Relaxed surfaces of CaPt6Ga4 (P-6m2)

Miller indices refer to the conventional cell with roughly a = 7.4 Å, c = 3.9 Å. A slab's termination, or an adsorbate's site, needn't be the most stable one. Unless it was free, the lattice is the bulk crystal's, which may come from another functional.

A (20-21) slab (5 Ca, 20 Ga and 30 Pt atoms), relaxed in r2SCAN with the first 16 atoms held:
55
Lattice="7.3099 0 0 3.6549 10.0474 0 0 0 26.3765" pbc="T T F"
Ga 5.153 8.358 11.049
Ga 9.467 8.358 11.049
Ga 7.31 2.975 11.493
Ga 3.655 4.729 12.426
Pt 3.655 2.131 12.533
Pt 3.655 9.351 12.922
Pt 5.145 6.786 12.987
Pt 9.475 6.786 12.987
Ca 7.31 9.088 13.245
Pt 1.467 3.933 13.407
Pt 5.843 3.933 13.407
Ga 1.498 1.34 13.507
Ga 5.812 1.34 13.507
Ga 7.31 6.004 13.951
Ga 3.655 7.759 14.884
Pt 3.655 5.16 14.991
Ga 7.31 8.714 7.553
Pt 7.31 6.182 7.899
Pt 2.263 0.733 8.149
Pt 5.047 0.733 8.149
Pt 3.655 3.206 8.138
Ca 7.31 2.996 8.225
Ga 2.255 5.319 8.407
Ga 5.055 5.319 8.407
Pt 5.125 7.893 8.606
Pt 9.495 7.893 8.606
Ga 3.655 9.959 8.765
Ga 3.655 1.668 10.059
Pt 7.31 9.16 10.15
Pt 2.145 3.774 10.503
Pt 5.165 3.774 10.503
Pt 3.655 6.267 10.451
Ca 7.31 6.046 10.739
Pt 1.427 0.909 10.964
Pt 5.883 0.909 10.964
Pt 7.31 2.296 15.379
Pt 5.105 9.841 15.439
Pt 9.514 9.841 15.439
Ca 3.655 2.069 15.761
Pt 5.828 6.96 15.833
Pt 8.791 6.96 15.833
Ga 5.833 4.37 15.972
Ga 8.787 4.37 15.972
Ga 7.31 9.003 16.318
Pt 3.655 8.232 17.476
Ga 7.31 0.84 17.569
Pt 7.31 5.378 17.819
Pt 1.482 2.906 17.979
Pt 5.828 2.906 17.979
Pt 2.251 0.009 18.141
Pt 5.059 0.009 18.141
Ca 3.655 5.208 18.116
Ga 5.923 7.519 18.388
Ga 8.697 7.519 18.388
Ga 3.655 1.978 18.802

A (20-21) slab (10 Ca, 40 Ga and 60 Pt atoms), relaxed in r2SCAN with the first 44 atoms held:
110
Lattice="10.6915 0 0 -4.9978 13.7389 0 0 0 27.3098" pbc="T T F"
Ga 2.795 1.017 11.493
Ga 0.296 7.886 11.493
Ga 3.195 5.051 12.426
Ga 0.696 11.921 12.426
Pt 0.753 4.163 12.533
Pt -1.746 11.033 12.533
Pt 7.538 6.631 12.922
Pt 5.039 13.501 12.922
Pt 7.117 0.285 12.987
Pt 5.637 4.355 12.987
Pt 4.618 7.154 12.987
Pt 3.138 11.224 12.987
Ca 8.541 3.107 13.245
Ca 6.042 9.976 13.245
Pt 3.195 2.723 13.407
Pt 1.699 6.836 13.407
Pt 0.696 9.592 13.407
Pt -0.8 13.705 13.407
Ga 0.747 1.866 13.507
Ga -0.728 5.92 13.507
Ga -1.752 8.735 13.507
Ga -3.226 12.79 13.507
Ga 5.642 2.052 13.951
Ga 3.143 8.922 13.951
Ga 6.042 6.087 14.884
Ga 3.543 12.956 14.884
Pt 3.6 5.199 14.991
Pt 1.101 12.068 14.991
Pt 2.192 0.797 15.38
Pt 9.964 1.32 15.445
Pt 8.484 5.39 15.445
Pt -0.307 7.667 15.38
Pt 7.465 8.19 15.445
Pt 5.985 12.26 15.445
Ca 0.696 4.142 15.703
Ca -1.803 11.012 15.703
Pt 7.044 1.002 15.865
Pt 6.042 3.758 15.865
Pt 4.545 7.871 15.865
Pt 3.543 10.628 15.865
Ga 4.618 0.086 15.965
Ga 3.594 2.901 15.965
Ga 2.119 6.956 15.965
Ga 1.095 9.771 15.965
Ga 5.7 9.858 7.574
Pt 3.308 8.977 7.908
Pt 6.026 2.197 8.095
Pt -0.731 11.459 8.147
Pt -3.517 11.87 8.143
Pt -0.088 2.366 8.154
Pt 1.779 4.488 8.174
Pt -1.039 4.993 8.16
Ca 0.328 7.806 8.237
Pt -2.563 9.264 8.151
Ca 2.813 1.099 8.252
Ga 3.269 6.562 8.427
Ga 1.712 10.794 8.408
Ga 4.273 3.921 8.462
Ga 0.785 13.49 8.451
Pt 5.663 7.523 8.617
Pt 4.16 11.612 8.616
Pt 8.217 0.623 8.653
Pt 6.705 4.803 8.651
Ga 8.12 6.86 8.732
Ga 5.63 13.698 8.729
Pt 8.483 3.083 9.93
Ga 0.216 3.967 10.06
Ga -2.185 10.874 10.057
Pt 6.1 10 10.172
Pt 2.78 3.308 10.518
Pt 4.634 5.575 10.459
Pt 1.754 6.12 10.51
Pt 0.302 10.17 10.504
Pt 2.129 12.438 10.454
Pt -0.726 13.012 10.514
Ca 3.19 8.928 10.746
Ca 5.646 2.065 10.831
Pt 0.357 1.653 10.992
Pt -1.159 5.831 10.994
Pt -2.134 8.518 10.96
Pt -3.663 12.708 10.961
Ga 8.594 0.848 11.071
Ga 7.136 4.872 11.07
Ga 6.111 7.667 11.062
Ga 4.605 11.789 11.059
Ga 8.454 3.073 16.356
Ga 5.958 9.947 16.358
Ga 0.783 0.293 17.515
Pt 6.456 6.232 17.477
Ga -1.774 7.13 17.514
Pt 3.969 13.118 17.477
Pt 5.041 1.832 17.824
Pt 0.665 6.391 17.944
Pt 2.658 8.747 17.881
Pt -0.374 9.268 17.945
Pt 2.231 2.37 17.977
Pt -1.764 13.364 17.978
Ca 3.616 5.198 18.117
Ca 1.131 12.086 18.107
Pt 9.906 2.083 18.168
Pt 8.941 4.735 18.172
Pt -3.273 8.997 18.168
Pt -4.236 11.651 18.162
Ga 7.519 1.256 18.419
Ga 6.567 3.872 18.417
Ga 5.077 8.117 18.445
Ga 4.109 10.778 18.443
Ga 0.593 4.052 18.797
Ga -1.92 11.023 18.802
Ga 1.061 8.159 19.655

A (10-11) slab (4 Ca, 16 Ga and 24 Pt atoms), relaxed in r2SCAN with the first 16 atoms held:
44
Lattice="7.3099 0 0 3.6549 7.436 0 0 0 27.9557" pbc="T T F"
Ga 3.655 2.297 11.589
Pt 1.467 1.221 12.252
Pt 5.843 1.221 12.252
Pt 2.165 4.052 12.799
Pt 5.145 4.052 12.799
Ga 7.31 2.996 13.45
Pt 3.655 6.495 13.585
Ca 7.31 6.14 13.803
Pt 3.655 1.856 14.152
Ga 1.498 0.787 14.811
Ga 5.812 0.787 14.811
Ga 3.655 4.343 14.91
Pt 5.843 3.268 15.573
Pt 8.776 3.268 15.573
Pt 5.145 6.099 16.12
Pt 9.475 6.099 16.12
Pt 7.31 5.223 7.798
Ga 2.1 4.135 8.232
Ga 5.21 4.135 8.232
Ga 3.655 0.199 8.295
Pt 5.116 6.576 9.059
Pt 9.503 6.576 9.059
Pt 2.222 1.975 9.433
Pt 5.088 1.975 9.433
Ga 7.31 0.995 9.941
Pt 3.655 4.401 10.227
Ca 7.31 4.072 10.526
Pt 7.31 7.243 10.905
Ga 5.126 6.184 11.517
Ga 9.494 6.184 11.517
Ga 7.31 5.036 16.767
Pt 7.31 1.012 16.855
Ca 3.655 0.715 17.149
Pt 3.655 3.927 17.509
Ga 1.519 2.768 18.049
Ga 5.791 2.768 18.049
Ga 3.655 6.385 18.452
Pt 5.865 5.279 18.889
Pt 8.755 5.279 18.889
Pt 1.533 0.713 19.484
Pt 5.776 0.713 19.484
Pt 7.31 3.063 19.888
Ga 7.31 7.007 20.022
Ca 3.655 2.965 20.275

A (11-22) slab (6 Ca, 24 Ga and 36 Pt atoms), relaxed in r2SCAN:
66
Lattice="8.2857 0 0 0 12.6611 0 0 0 25.6631" pbc="T T F"
Ga 7.939 4.95 7.634
Pt 7.915 7.395 7.784
Pt 3.171 3.367 8.245
Ga 1.757 8.385 8.509
Ga 6.049 8.704 8.545
Ca 1.653 0.284 8.634
Pt 5.981 3.769 8.565
Pt 1.819 5.827 8.662
Pt 4.636 1.275 9.207
Pt 0.584 3.337 9.287
Ga 4.644 11.534 9.262
Pt 4.008 7.667 9.443
Ga 4.158 5.212 9.466
Pt 8.165 9.726 9.595
Pt 2.713 10.213 10.028
Ga 6.896 2.055 10.11
Ca 6.897 6.224 10.295
Pt 6.876 12.237 10.255
Ga 2.807 2.502 10.441
Pt 5.544 9.743 10.803
Ga 1.473 5.072 11.028
Pt 1.435 7.579 10.99
Ga 0.844 11.413 11.221
Pt 0.817 1.254 11.292
Pt 5.041 3.401 11.375
Ga 3.677 8.458 11.866
Ga 7.77 8.831 11.932
Ca 3.661 0.002 11.982
Pt 7.822 3.82 12.015
Pt 3.728 5.913 11.997
Ga 6.471 11.427 12.612
Pt 6.526 1.284 12.67
Pt 2.37 3.389 12.741
Pt 1.752 9.719 12.922
Pt 5.883 7.614 12.993
Ga 5.937 5.096 13.051
Pt 4.587 10.15 13.648
Ga 4.638 2.5 13.731
Ca 0.462 6.332 13.681
Pt 0.395 12.243 13.666
Ga 0.445 2.127 13.797
Pt 7.368 9.732 14.288
Ga 3.278 5.083 14.442
Pt 3.305 7.585 14.372
Ga 2.65 11.403 14.635
Pt 2.687 1.248 14.673
Pt 6.864 3.413 14.86
Ga 1.315 8.833 15.222
Pt 5.532 5.906 15.408
Ca 5.511 12.555 15.368
Pt 1.41 3.882 15.635
Ga 5.512 8.385 15.553
Pt 4.243 3.395 16.069
Pt 0.115 1.337 16.22
Ga 8.25 11.542 16.197
Ga 7.765 5.204 16.401
Pt 3.539 9.667 16.376
Pt 7.772 7.606 16.456
Ca 2.47 6.615 17.029
Pt 2.304 12.157 17.001
Ga 6.359 2.373 17.118
Pt 6.427 10.1 17.098
Ga 2.365 2.054 17.155
Pt 0.951 9.698 17.418
Pt 4.493 1.065 17.88
Ga 4.469 11.281 18.029

A (11-21) slab (4 Ca, 16 Ga and 24 Pt atoms), relaxed in r2SCAN with the first 19 atoms held:
44
Lattice="8.2857 0 0 -1.3878 8.1686 0 0 0 24.8651" pbc="T T F"
Pt 6.502 3.825 10.441
Ga 2.689 7.045 10.441
Pt 4.967 1.299 10.704
Pt 7.816 1.382 11.528
Ga 0.046 7.936 11.534
Pt 2.38 2.172 11.774
Ga 0.449 3.802 11.774
Ca 5.51 6.525 11.774
Ga 4.592 3.507 12.015
Pt 2.682 5.113 12.021
Pt 2.286 7.936 12.844
Ga 5.913 1.051 13.108
Pt 0.053 6 13.108
Pt 6.804 3.474 13.371
Ga 3.271 1.943 14.201
Pt 1.367 3.557 14.195
Ca 0.449 0.532 14.441
Pt 4.216 4.347 14.441
Ga 2.286 5.977 14.441
Pt 6.715 3.603 7.746
Ga 0.641 4.978 7.759
Pt 4.78 1.568 7.906
Pt 1.849 7.22 8.188
Ga 6.493 5.846 8.709
Pt 4.57 7.318 8.813
Ca 3.716 4.312 8.916
Ga 6.988 1.482 9.022
Ga 2.682 1.327 9.156
Pt -0.809 8.091 9.202
Pt 0.837 2.954 9.32
Pt 0.436 5.721 10.196
Pt 4.53 7.302 14.624
Ga 6.455 5.649 14.66
Pt 5.486 2.011 15.613
Pt 3.345 0.036 15.903
Ga 7.706 3.321 15.866
Pt 0.458 5.602 16.098
Pt 3.237 5.775 16.78
Ga 5.169 4.176 16.89
Ca 2.244 2.854 17.018
Pt 6.111 6.47 16.955
Pt 7.835 1.18 17.098
Ga 4.216 8.124 17.118
Ga -0.026 7.725 17.304

A (30-31) slab (6 Ca, 24 Ga and 36 Pt atoms), relaxed in r2SCAN with the first 26 atoms held:
66
Lattice="7.3099 0 0 3.6549 13.3057 0 0 0 26.8343" pbc="T T F"
Pt 3.655 6.756 11.222
Pt 5.843 8.689 11.748
Pt 8.776 8.689 11.748
Ga 7.31 10.824 11.9
Pt 7.31 4.049 12.127
Ga 5.812 6.159 12.326
Ga 8.808 6.159 12.326
Ca 3.655 3.851 12.493
Ga 3.655 12.721 12.493
Pt 1.49 1.54 12.665
Pt 5.82 1.54 12.665
Pt 3.655 10.187 13.078
Pt 5.843 12.12 13.605
Pt 8.776 12.12 13.605
Ga 3.655 0.95 13.756
Pt 7.31 7.48 13.983
Ga 5.812 9.59 14.182
Ga 8.808 9.59 14.182
Ga 7.31 2.847 14.349
Ca 3.655 7.282 14.349
Pt 1.49 4.972 14.521
Pt 5.82 4.972 14.521
Pt 7.31 0.313 14.934
Pt 2.188 2.246 15.461
Pt 5.121 2.246 15.461
Ga 3.655 4.381 15.612
Pt 7.31 12.864 7.79
Pt 3.655 10.401 8.562
Ga 5.026 12.569 8.574
Ga 9.593 12.569 8.574
Ca 7.31 10.212 8.705
Ga 3.655 5.856 8.758
Pt 2.257 7.979 9.007
Pt 5.052 7.979 9.007
Pt 3.655 3.502 9.67
Ga 7.31 7.333 9.821
Pt 1.457 5.275 9.987
Pt 5.853 5.275 9.987
Pt 7.31 0.626 10.261
Ga 1.404 2.723 10.304
Ga 5.906 2.723 10.304
Ca 3.655 0.464 10.501
Ga 3.655 9.263 10.709
Pt 5.138 11.406 10.842
Pt 9.482 11.406 10.842
Pt 7.31 10.902 15.793
Ga 5.843 13.058 16.031
Ga 8.776 13.058 16.031
Ga 7.31 6.334 16.304
Ca 3.655 10.734 16.276
Pt 5.854 8.411 16.41
Pt 8.765 8.411 16.41
Pt 7.31 3.788 16.806
Pt 2.234 5.704 17.182
Pt 5.076 5.704 17.182
Pt 3.655 1.166 17.717
Ga 3.655 7.637 17.801
Ca 7.31 1.041 17.948
Ga 2.252 3.292 17.883
Ga 5.057 3.292 17.883
Ga 7.31 9.943 18.161
Pt 5.879 12.18 18.318
Pt 8.741 12.18 18.318
Pt 4.991 9.566 18.682
Pt 9.629 9.566 18.682
Ga 3.655 11.559 19.306
